Relaxed structures from a DFT study of C on Si's site next to interstitial H in SiC (P63mc)

They can include metastable forms and reference structures, such as a clean host or a free molecule. Learned potentials proposed many of the starting structures, and made any amorphous part.

A periodic cell (C201HSi199, charge -1), relaxed in r2SCAN:
401
Lattice="15.3894 0 0 -7.6947 13.3276 0 0 0 20.1543" pbc="T T T"
Si 9.242 -0.001 0
Si 12.32 0 0.004
Si -1.535 2.663 0.005
Si 1.547 2.655 0.02
Si 4.612 2.652 0.022
Si 7.698 2.661 0.003
Si 10.775 2.664 0.001
Si -3.075 5.329 0.001
Si 0.004 5.324 0.004
Si 3.08 5.325 0.006
Si 6.156 5.327 0.007
Si 9.235 5.33 0.003
Si -4.611 7.997 0.003
Si -1.534 7.99 0
Si 1.543 7.993 0.002
Si 4.62 7.995 0.003
Si 7.699 7.999 0.007
Si -6.147 10.673 0.022
Si 0.004 10.66 0.002
Si 3.083 10.661 0.002
Si 6.162 10.663 0.006
Si -7.681 13.326 0.02
Si -4.602 13.319 0.022
C 0.021 0 1.912
C 6.189 0.006 1.855
C 12.324 0.001 1.89
C 1.549 2.648 1.912
C 4.603 2.646 1.92
C -1.538 2.665 1.891
C 7.698 2.662 1.89
C 10.775 2.665 1.889
C -3.076 5.329 1.889
C 0.006 5.32 1.89
C 3.08 5.323 1.893
C 6.154 5.325 1.896
C 9.234 5.331 1.891
C -4.612 7.996 1.89
C -1.528 7.984 1.885
C 1.546 7.99 1.89
C 4.622 7.994 1.891
C 7.699 8.002 1.896
C -3.066 10.631 1.855
C -6.146 10.683 1.92
C 0.009 10.657 1.888
C 3.087 10.66 1.89
C 6.164 10.665 1.893
C -4.577 13.305 1.91
C 1.555 13.325 1.885
Si -0.002 1.778 2.535
Si 6.158 1.76 2.522
Si 9.237 1.772 2.52
Si 12.313 1.777 2.522
Si -1.538 4.441 2.522
Si 1.543 4.428 2.528
Si 4.613 4.424 2.529
Si 7.696 4.437 2.521
Si 10.773 4.442 2.52
Si -3.072 7.108 2.52
Si 0.007 7.097 2.521
Si 3.084 7.101 2.522
Si 6.16 7.106 2.523
Si 9.239 7.11 2.521
Si -4.601 9.78 2.522
Si -1.53 9.764 2.524
Si 1.547 9.769 2.52
Si 4.626 9.773 2.522
Si 7.708 9.787 2.529
Si -3.001 12.395 2.522
Si 0.012 12.436 2.524
Si 3.091 12.439 2.521
Si 6.17 12.443 2.528
Si 3.072 1.72 2.583
Si -6.109 12.472 2.583
C -2.763 12.258 4.283
C -0.03 1.794 4.429
C 6.157 1.754 4.413
C 9.238 1.776 4.415
C 12.304 1.781 4.418
C -1.546 4.447 4.418
C 1.536 4.435 4.422
C 4.599 4.399 4.42
C 7.693 4.437 4.415
C 10.769 4.445 4.416
C -3.075 7.105 4.415
C 0.019 7.083 4.415
C 3.089 7.096 4.417
C 6.162 7.104 4.418
C 9.238 7.113 4.415
C -1.492 9.704 4.414
C -4.596 9.785 4.413
C 1.561 9.761 4.414
C 4.633 9.77 4.417
C 7.724 9.811 4.42
C 0.084 12.434 4.414
C 3.109 12.436 4.415
C 6.161 12.445 4.422
C 2.982 1.66 4.52
C -6.102 12.581 4.52
H -4.045 12.998 4.803
Si 12.32 0.003 5.041
Si 4.584 2.592 5.046
Si 7.687 2.654 5.033
Si 10.766 2.668 5.038
Si 13.834 2.675 5.045
Si 0.002 5.322 5.041
Si 3.076 5.316 5.04
Si 6.147 5.312 5.036
Si 9.229 5.334 5.036
Si 12.306 5.335 5.038
Si -4.611 8.009 5.033
Si -1.517 7.966 5.038
Si 1.549 7.986 5.036
Si 4.624 7.993 5.038
Si 7.707 8.014 5.036
Si -3.013 10.645 5.002
Si -6.109 10.728 5.046
Si 0.017 10.652 5.024
Si 3.092 10.659 5.036
Si 6.168 10.671 5.04
Si -1.491 13.28 5.002
Si 1.576 13.324 5.038
Si -0.015 0.026 5.061
Si 1.509 2.666 5.061
C 2.745 0.192 5.179
C 2.979 0.057 6.79
C 9.235 0.003 6.929
C 12.302 0.006 6.933
C 15.357 0.016 6.946
C 1.509 2.686 6.946
C 4.606 2.667 6.926
C 7.688 2.665 6.924
C 10.764 2.67 6.93
C 13.834 2.675 6.936
C -0.009 5.336 6.933
C 3.073 5.331 6.93
C 6.15 5.329 6.926
C 9.228 5.334 6.927
C 12.304 5.336 6.93
C -4.62 8.003 6.924
C -1.541 7.994 6.929
C 1.539 7.995 6.927
C 4.617 7.997 6.928
C 7.694 8.003 6.926
C -6.162 10.671 6.926
C -3.077 10.669 6.905
C 0.003 10.661 6.92
C 3.079 10.663 6.927
C 6.153 10.667 6.93
C -1.544 13.324 6.905
Si 4.579 0.876 7.485
Si 7.682 0.885 7.545
Si -3.081 8.898 7.545
Si -4.625 11.589 7.485
Si -1.543 11.553 7.536
Si 1.504 0.909 7.559
Si 10.764 0.892 7.56
Si 13.831 0.899 7.568
Si 6.147 3.548 7.55
Si -0.019 3.566 7.568
Si 3.063 3.553 7.555
Si 9.224 3.556 7.554
Si 12.299 3.562 7.561
Si -1.546 6.225 7.56
Si 1.533 6.22 7.558
Si 4.612 6.219 7.556
Si 7.689 6.223 7.552
Si 10.767 6.227 7.554
Si -0.003 8.887 7.551
Si 3.077 8.886 7.555
Si 6.154 8.89 7.556
Si 9.234 8.896 7.55
Si 1.536 11.552 7.551
Si 4.614 11.555 7.558
Si 7.688 11.564 7.555
C 4.594 0.881 9.41
C 7.686 0.89 9.446
C 6.148 3.553 9.448
C -3.083 8.892 9.446
C 9.23 8.892 9.448
C -4.621 11.574 9.41
C -1.54 11.551 9.439
C 1.523 0.898 9.456
C 10.766 0.893 9.457
C 13.838 0.896 9.463
C -0.013 3.561 9.463
C 3.068 3.557 9.453
C 9.226 3.557 9.452
C 12.302 3.56 9.458
C -1.546 6.224 9.457
C 1.533 6.221 9.455
C 4.612 6.221 9.453
C 7.689 6.223 9.45
C 10.766 6.225 9.453
C -0.003 8.887 9.451
C 3.075 8.887 9.453
C 6.152 8.889 9.453
C 1.536 11.552 9.451
C 4.613 11.555 9.455
C 7.688 11.558 9.453
Si 3.066 0.007 10.06
Si 6.141 0.001 10.052
Si 9.225 0.002 10.071
Si 12.303 0.004 10.08
Si 15.38 0.007 10.077
Si 1.528 2.671 10.077
Si 4.606 2.658 10.056
Si 7.687 2.665 10.07
Si 10.765 2.669 10.077
Si 13.84 2.672 10.083
Si -0.008 5.336 10.08
Si 3.072 5.332 10.075
Si 6.151 5.331 10.072
Si 9.228 5.334 10.073
Si 12.304 5.336 10.077
Si -4.62 8.004 10.07
Si -1.545 8.003 10.071
Si 1.535 7.999 10.074
Si 4.614 7.998 10.075
Si 7.693 8.001 10.072
Si -6.155 10.675 10.056
Si -3.086 10.675 10.052
Si -0.005 10.665 10.068
Si 3.074 10.665 10.074
Si 6.152 10.667 10.075
C 3.072 0.003 11.956
C 6.147 0.003 11.951
C 9.229 0.002 11.963
C 12.306 0.002 11.97
C 15.384 0.003 11.968
C 1.533 2.669 11.968
C 4.612 2.662 11.954
C 7.69 2.667 11.962
C 10.768 2.668 11.968
C 13.845 2.669 11.972
C -0.004 5.335 11.97
C 3.074 5.332 11.966
C 6.153 5.332 11.963
C 9.23 5.333 11.964
C 12.307 5.334 11.968
C -4.62 8 11.962
C -1.543 8 11.963
C 1.536 7.998 11.965
C 4.615 7.998 11.966
C 7.693 7.999 11.963
C -6.155 10.668 11.954
C -3.085 10.668 11.951
C -0.004 10.664 11.96
C 3.075 10.664 11.965
C 6.153 10.665 11.966
Si -0.004 1.78 12.599
Si 3.074 1.778 12.591
Si 6.15 1.777 12.588
Si 9.229 1.778 12.595
Si 12.307 1.779 12.6
Si -1.543 4.446 12.6
Si 1.535 4.445 12.598
Si 4.614 4.44 12.591
Si 7.691 4.443 12.594
Si 10.769 4.445 12.597
Si -3.081 7.112 12.595
Si -0.003 7.112 12.596
Si 3.076 7.109 12.596
Si 6.154 7.109 12.595
Si 9.231 7.111 12.594
Si -4.619 9.778 12.588
Si -1.545 9.778 12.588
Si 1.535 9.776 12.594
Si 4.615 9.775 12.596
Si 7.695 9.777 12.591
Si -6.158 12.442 12.591
Si -3.084 12.443 12.586
Si -0.007 12.442 12.588
Si 3.073 12.44 12.596
Si 6.152 12.441 12.598
C -0.001 1.778 14.495
C 3.077 1.777 14.49
C 6.154 1.777 14.487
C 9.232 1.778 14.491
C 12.31 1.778 14.495
C -1.54 4.444 14.495
C 1.538 4.443 14.495
C 4.616 4.441 14.489
C 7.694 4.443 14.49
C 10.771 4.444 14.493
C -3.08 7.11 14.491
C 0 7.109 14.492
C 3.078 7.108 14.493
C 6.156 7.108 14.493
C 9.233 7.109 14.49
C -4.618 9.775 14.487
C -1.541 9.775 14.486
C 1.539 9.774 14.49
C 4.617 9.774 14.493
C 7.696 9.775 14.489
C -6.156 12.44 14.49
C -3.079 12.44 14.485
C -0.002 12.44 14.486
C 3.077 12.439 14.492
C 6.155 12.44 14.495
Si 0.001 0 15.119
Si 3.078 0 15.114
Si 6.154 0 15.112
Si 9.232 0 15.112
Si 12.311 0 15.118
Si -1.54 2.666 15.119
Si 1.539 2.665 15.119
Si 4.616 2.664 15.115
Si 7.692 2.666 15.114
Si 10.771 2.666 15.116
Si -3.079 5.333 15.116
Si 0 5.331 15.118
Si 3.078 5.33 15.117
Si 6.155 5.33 15.116
Si 9.232 5.332 15.116
Si -4.619 7.999 15.114
Si -1.539 7.998 15.112
Si 1.539 7.997 15.115
Si 4.617 7.996 15.117
Si 7.695 7.998 15.116
Si -6.155 10.664 15.115
Si -3.079 10.664 15.112
Si -0.001 10.663 15.111
Si 3.078 10.662 15.115
Si 6.157 10.663 15.117
C 0.004 -0.001 17.009
C 6.158 0 17.001
C 12.315 0 17.007
C -1.537 2.664 17.009
C 1.542 2.662 17.009
C 4.617 2.664 17.005
C 7.694 2.667 17.003
C 10.773 2.666 17.005
C -3.078 5.331 17.005
C 0.002 5.328 17.007
C 3.08 5.328 17.007
C 6.156 5.329 17.007
C 9.233 5.331 17.005
C -4.618 7.997 17.003
C -1.536 7.994 17
C 1.542 7.995 17.004
C 4.619 7.995 17.006
C 7.697 7.997 17.007
C -6.154 10.663 17.005
C -3.076 10.66 17.001
C 0.003 10.66 16.999
C 3.081 10.661 17.004
C 6.16 10.662 17.007
C -4.614 13.326 17.004
C 1.543 13.326 17
Si 1.545 0.885 17.645
Si 4.619 0.886 17.639
Si 7.7 0.888 17.631
Si 10.776 0.888 17.636
Si 13.856 0.887 17.642
Si 0.004 3.55 17.642
Si 3.08 3.55 17.643
Si 6.154 3.55 17.642
Si 9.234 3.554 17.637
Si 12.313 3.553 17.638
Si -1.537 6.217 17.636
Si 1.541 6.217 17.638
Si 4.618 6.218 17.639
Si 7.695 6.22 17.639
Si 10.773 6.22 17.637
Si -3.075 8.881 17.631
Si 0.002 8.884 17.635
Si 3.08 8.884 17.637
Si 6.158 8.885 17.639
Si 9.236 8.888 17.642
Si -1.535 11.549 17.633
Si 1.541 11.549 17.635
Si 4.62 11.55 17.638
Si -4.614 11.55 17.639
Si 7.699 11.551 17.643
C 1.551 0.882 19.542
C 4.623 0.884 19.532
C 7.708 0.889 19.518
C 10.781 0.888 19.529
C 13.861 0.886 19.538
C 0.008 3.547 19.538
C 3.08 3.548 19.539
C 6.153 3.548 19.542
C 9.235 3.554 19.531
C 12.315 3.552 19.531
C -1.534 6.213 19.529
C 1.542 6.215 19.532
C 4.618 6.217 19.534
C 7.695 6.22 19.535
C 10.774 6.218 19.531
C -3.072 8.873 19.518
C 0.005 8.881 19.529
C 3.082 8.883 19.532
C 6.159 8.885 19.534
C 9.238 8.891 19.542
C -4.61 11.548 19.532
C -1.532 11.547 19.523
C 1.545 11.548 19.529
C 4.622 11.55 19.532
C 7.701 11.552 19.539
Si 6.172 0.001 20.146
Si -3.07 10.648 20.146
